Relaxed structures: LaOBr on HgI2

In the stack, the two sheets are strained by up to about 3% to share a cell.

The stack (Br18Hg8I16La18O18), relaxed in r2SCAN+rVV10:
78
Lattice="12.2338 0 0 0 12.2338 0 0 0 26.9162" pbc="T T F"
I 4.586 1.533 6.971
I 10.705 1.531 6.987
I 1.527 4.589 6.99
I 7.647 4.589 6.987
I 4.588 7.644 6.98
I 10.705 7.645 6.992
I 1.527 10.705 6.979
I 7.649 10.702 6.973
Hg 6.118 0.003 8.78
Hg 3.068 3.051 8.794
Hg 9.177 3.06 8.799
Hg 0.001 6.116 8.804
Hg 6.113 6.119 8.798
Hg 3.054 9.172 8.79
Hg 9.168 9.185 8.797
Hg 0.002 12.229 8.797
I 1.538 1.525 10.608
I 7.635 1.519 10.599
I 4.588 4.582 10.615
I 10.702 4.585 10.636
I 1.537 7.654 10.625
I 7.641 7.653 10.615
I 4.592 10.711 10.577
I 10.702 10.707 10.618
Br 0.297 2.213 14.23
Br 4.387 2.203 14.195
Br 8.481 2.221 14.238
Br 0.304 6.28 14.21
Br 4.389 6.299 14.213
Br 8.468 6.277 14.225
Br 0.321 10.366 14.21
Br 8.462 10.364 14.197
Br 4.383 10.356 14.263
La 2.348 0.171 15.833
La 6.427 0.172 15.831
La 10.506 0.17 15.833
La 2.348 4.248 15.833
La 6.426 4.249 15.832
La 10.505 4.248 15.834
La 2.348 8.324 15.834
La 6.428 8.323 15.832
La 10.505 8.325 15.831
O 0.31 0.17 17.053
O 4.388 0.172 17.053
O 8.465 0.169 17.052
O 2.351 2.209 17.052
O 6.425 2.208 17.05
O 10.505 2.208 17.058
O 0.311 4.249 17.055
O 4.388 4.247 17.051
O 8.464 4.248 17.057
O 2.348 6.286 17.053
O 6.426 6.287 17.053
O 10.505 6.288 17.054
O 0.309 8.325 17.051
O 4.389 8.323 17.056
O 8.468 8.326 17.052
O 2.347 10.365 17.056
O 6.43 10.366 17.053
O 10.505 10.364 17.052
La 0.31 2.209 18.274
La 4.388 2.208 18.276
La 8.466 2.208 18.275
La 0.309 6.288 18.276
La 4.387 6.287 18.276
La 8.466 6.287 18.275
La 0.311 10.365 18.275
La 4.391 10.366 18.269
La 8.467 10.365 18.275
Br 2.35 0.172 19.893
Br 6.426 0.171 19.894
Br 10.505 0.171 19.894
Br 2.349 4.248 19.894
Br 6.426 4.247 19.894
Br 10.504 4.249 19.894
Br 2.35 8.325 19.893
Br 6.427 8.326 19.895
Br 10.506 8.325 19.894
